Relaxed structures: R-3m BaGeF6(11-20) on R-3c Al2O3(0001)

2 cells of BaGeF6(11-20) on 3 of Al2O3(0001), with [1-10-1] along [1-210]; the film is strained by +0.9% and −2.0% in the plane and +0.8% along its normal. The learned potential PET-MAD placed the film on the substrate, for up to three pairs of terminations. DFT then relaxed up to 6 Å on each side of the interface, with the rest of the substrate held and the rest of the film rigid, and the same atoms of each slab alone.

The interface (48 Al, 10 Ba, 60 F, 10 Ge and 72 O atoms), relaxed in r2SCAN+rVV10:
200
Lattice="4.7491 0 0 -2.3745 12.3384 0 0 0 48" pbc="T T F"
Al 0.001 2.742 6.551
Al 2.375 6.855 6.551
Al 0.001 10.968 6.551
O 3.249 0.062 6.744
O 0.804 1.268 6.744
O 3.071 2.781 6.743
O 0.875 4.175 6.744
O 3.178 5.381 6.744
O 0.697 6.894 6.743
O -1.5 8.288 6.744
O 0.804 9.494 6.744
O -1.678 11.007 6.743
Al 2.375 1.37 7.626
Al 0 5.483 7.626
Al 2.375 9.595 7.626
Al 0 0 7.89
Al 2.375 4.112 7.89
Al 0 8.225 7.89
O 1.637 0.089 8.891
O 3.853 1.371 8.892
O 1.634 2.649 8.89
O -0.737 4.202 8.891
O 1.478 5.484 8.892
O -0.74 6.762 8.89
O 1.637 8.314 8.891
O -0.896 9.596 8.892
O 1.634 10.875 8.89
Al 0 2.741 9.765
Al 2.375 6.854 9.765
Al 0 10.967 9.765
Al 2.374 1.371 10.222
Al 0 5.484 10.222
Al 2.374 9.597 10.222
O 0.727 1.482 11.068
O 3.295 2.742 11.068
O 0.727 4.001 11.068
O 3.102 5.595 11.068
O 0.92 6.855 11.068
O 3.102 8.114 11.068
O 0.727 9.708 11.068
O -1.454 10.967 11.068
O 0.727 12.227 11.068
Al 0 0 11.906
Al 2.375 4.113 11.906
Al 0 8.226 11.906
Al 0 2.742 12.388
Al 2.374 6.855 12.388
Al 0 10.967 12.388
O 1.454 0 13.226
O 4.022 1.26 13.226
O 1.647 2.853 13.226
O 3.829 4.113 13.226
O 1.647 5.372 13.226
O -0.727 6.966 13.226
O 1.454 8.226 13.226
O -0.727 9.485 13.226
O 1.647 11.079 13.226
Al 2.374 1.371 14.064
Al 0 5.484 14.064
Al 2.374 9.597 14.064
Al 0 0 14.547
Al 2.375 4.113 14.547
Al 0 8.226 14.547
O 3.102 0.111 15.385
O 0.92 1.371 15.385
O 3.102 2.631 15.385
O 0.727 4.224 15.385
O 3.295 5.484 15.385
O 0.727 6.743 15.385
O 3.102 8.337 15.385
O 0.92 9.597 15.385
O -1.647 10.856 15.385
Al 0 2.742 16.223
Al 2.374 6.855 16.223
Al 0 10.967 16.223
Al 2.374 1.371 16.706
Al 0 5.484 16.706
Al 2.374 9.597 16.706
O 4.022 1.482 17.544
O 1.454 2.742 17.544
O -0.727 4.001 17.544
O 1.647 5.595 17.544
O -0.92 6.855 17.544
O 1.647 8.114 17.544
O -0.727 9.708 17.544
O 1.454 10.967 17.544
O -0.727 12.227 17.544
Al 0.012 0.041 18.424
Al 2.372 4.118 18.41
Al -0.013 8.181 18.408
Al 0.006 10.958 18.704
Al -0.007 2.769 18.892
Al 2.379 6.848 18.892
O 0.72 1.248 19.717
O 3.087 2.828 19.725
O 0.897 4.139 19.728
O 3.119 5.379 19.722
O 0.73 6.99 19.713
O -1.451 8.256 19.712
O 0.737 9.634 19.806
O -1.517 11.042 19.792
O 0.867 12.245 19.782
Al 2.361 1.44 20.805
Al -0.009 5.476 20.773
Al 2.42 9.556 20.83
Al 2.358 4.14 21.025
Al 0.031 0.042 21.09
Al 0.01 8.184 21.052
Al 0.043 10.966 21.148
O 1.637 0.042 21.865
O 3.883 1.346 21.857
O 1.619 2.727 21.88
O 3.929 4.209 21.912
O 1.506 5.458 21.903
O -0.723 6.802 21.858
O 1.604 8.302 21.856
O -0.799 9.594 21.878
O 1.648 10.942 21.881
Al -0.03 2.754 22.367
Al 2.388 6.863 22.357
F -0.245 2.64 24.139
F 2.609 7.023 24.125
Ba -0.027 10.991 24.298
F 1.997 1.355 24.479
F 0.346 8.284 24.463
F 4.652 0.175 25.095
F 2.437 9.482 25.094
Ge 0.679 1.719 25.589
Ge 1.672 7.931 25.57
Ba 3.559 4.828 25.731
F 1.298 3.414 25.785
F 1.065 6.23 25.765
F 4.015 2.227 26.56
F 3.082 7.429 26.55
F 0.815 8.586 26.944
F 1.532 1.057 26.96
F 2.361 4.263 28.017
F 0.013 5.412 28.013
F -1.251 10.382 27.988
F 1.251 11.632 27.985
Ba 2.974 1.671 29.249
F 0.467 3.186 29.186
F 1.899 6.483 29.188
Ba -0.609 7.997 29.245
Ge 2.371 11.004 29.223
F 0.715 0.321 29.31
Ge 1.183 4.835 29.263
F 1.651 9.349 29.3
F 2.34 4.252 30.5
F 0.024 5.414 30.499
F -1.222 10.421 30.5
F 1.211 11.583 30.499
F 1.747 1.167 31.651
F 4.18 2.33 31.652
F 2.934 7.336 31.651
F 0.618 8.499 31.652
F 4.63 0.089 32.907
Ge 0.589 1.749 32.907
F 1.298 3.408 32.908
Ba 3.557 4.833 32.908
F 1.068 6.259 32.907
Ge 1.776 7.918 32.907
F 2.485 9.577 32.908
Ba -0.004 11.002 32.908
F 1.746 1.167 34.165
F 4.179 2.329 34.163
F 2.934 7.336 34.165
F 0.617 8.499 34.163
F 2.341 4.252 35.316
F 0.024 5.414 35.316
F -1.221 10.421 35.316
F 1.212 11.584 35.316
F 0.703 0.317 36.571
Ba 2.964 1.75 36.627
F 0.479 3.182 36.572
Ge 1.183 4.834 36.557
F 1.89 6.486 36.571
Ba -0.598 7.919 36.627
F 1.666 9.351 36.572
Ge 2.37 11.003 36.557
F 2.333 4.252 37.819
F 0.034 5.416 37.819
F -1.229 10.421 37.819
F 1.221 11.585 37.819
F 1.706 1.146 39.045
F 4.23 2.356 39.041
F 2.893 7.315 39.045
F 0.668 8.525 39.041
Ba 3.56 4.835 40.184
Ba -0.002 11.004 40.184
F 4.553 0.111 40.327
F 1.379 3.394 40.33
F 0.992 6.28 40.327
F 2.566 9.563 40.33
Ge 0.591 1.752 40.354
Ge 1.778 7.921 40.354
F 1.717 1.068 41.539
F 4.209 2.437 41.536
F 2.904 7.237 41.539
F 0.647 8.607 41.536

The strained slab of R-3m BaGeF6(11-20) alone (10 Ba, 60 F and 10 Ge atoms), relaxed in r2SCAN+rVV10:
80
Lattice="4.7491 0 0 -2.3745 12.3384 0 0 0 30.72" pbc="T T F"
F 4.256 2.479 6.719
F 0.692 8.648 6.722
F 1.764 1.111 6.765
F 2.95 7.278 6.762
F 4.567 0.125 7.896
Ge 0.599 1.772 7.925
F 1.004 6.295 7.898
Ge 1.787 7.941 7.926
F 1.385 3.413 8.005
F 2.574 9.581 8
Ba 3.573 4.86 8.095
Ba 0.011 11.029 8.096
F 4.195 2.352 9.212
F 0.639 8.525 9.214
F 1.673 1.146 9.258
F 2.865 7.316 9.257
F 0.071 5.462 10.449
F 1.258 11.632 10.449
F 2.371 4.297 10.468
F -1.191 10.466 10.469
F 0.718 0.349 11.732
Ba 2.979 1.778 11.653
F 0.494 3.214 11.679
Ge 1.204 4.867 11.72
F 1.906 6.519 11.73
Ba -0.582 7.948 11.653
F 1.682 9.384 11.68
Ge 2.392 11.035 11.72
F 2.354 4.272 12.962
F 0.038 5.435 12.961
F -1.208 10.441 12.962
F 1.225 11.604 12.961
F 1.761 1.188 14.113
F 4.194 2.35 14.114
F 2.948 7.357 14.113
F 0.632 8.52 14.114
F 4.644 0.11 15.369
Ge 0.603 1.769 15.37
F 1.312 3.429 15.37
Ba 3.572 4.854 15.37
F 1.082 6.279 15.369
Ge 1.791 7.938 15.37
F 2.499 9.598 15.37
Ba 0.01 11.023 15.37
F 1.76 1.188 16.627
F 4.193 2.35 16.625
F 2.948 7.357 16.627
F 0.632 8.519 16.625
F 2.355 4.272 17.778
F 0.039 5.435 17.778
F -1.207 10.441 17.778
F 1.226 11.604 17.778
F 0.717 0.338 19.033
F 0.493 3.202 19.034
Ge 1.197 4.855 19.02
F 1.904 6.507 19.033
F 1.68 9.371 19.034
Ge 2.385 11.024 19.02
Ba 2.978 1.77 19.089
Ba -0.584 7.939 19.089
F 2.347 4.272 20.281
F 0.048 5.436 20.282
F -1.215 10.441 20.281
F 1.235 11.606 20.282
F 1.72 1.167 21.507
F 4.244 2.376 21.503
F 2.907 7.336 21.507
F 0.682 8.546 21.503
Ba 3.574 4.856 22.646
Ba 0.012 11.025 22.646
F 4.567 0.131 22.789
Ge 0.605 1.773 22.816
F 1.393 3.415 22.792
F 1.006 6.301 22.789
Ge 1.792 7.942 22.816
F 2.58 9.584 22.792
F 1.731 1.088 24.001
F 4.223 2.458 23.999
F 2.919 7.258 24.001
F 0.661 8.627 23.999
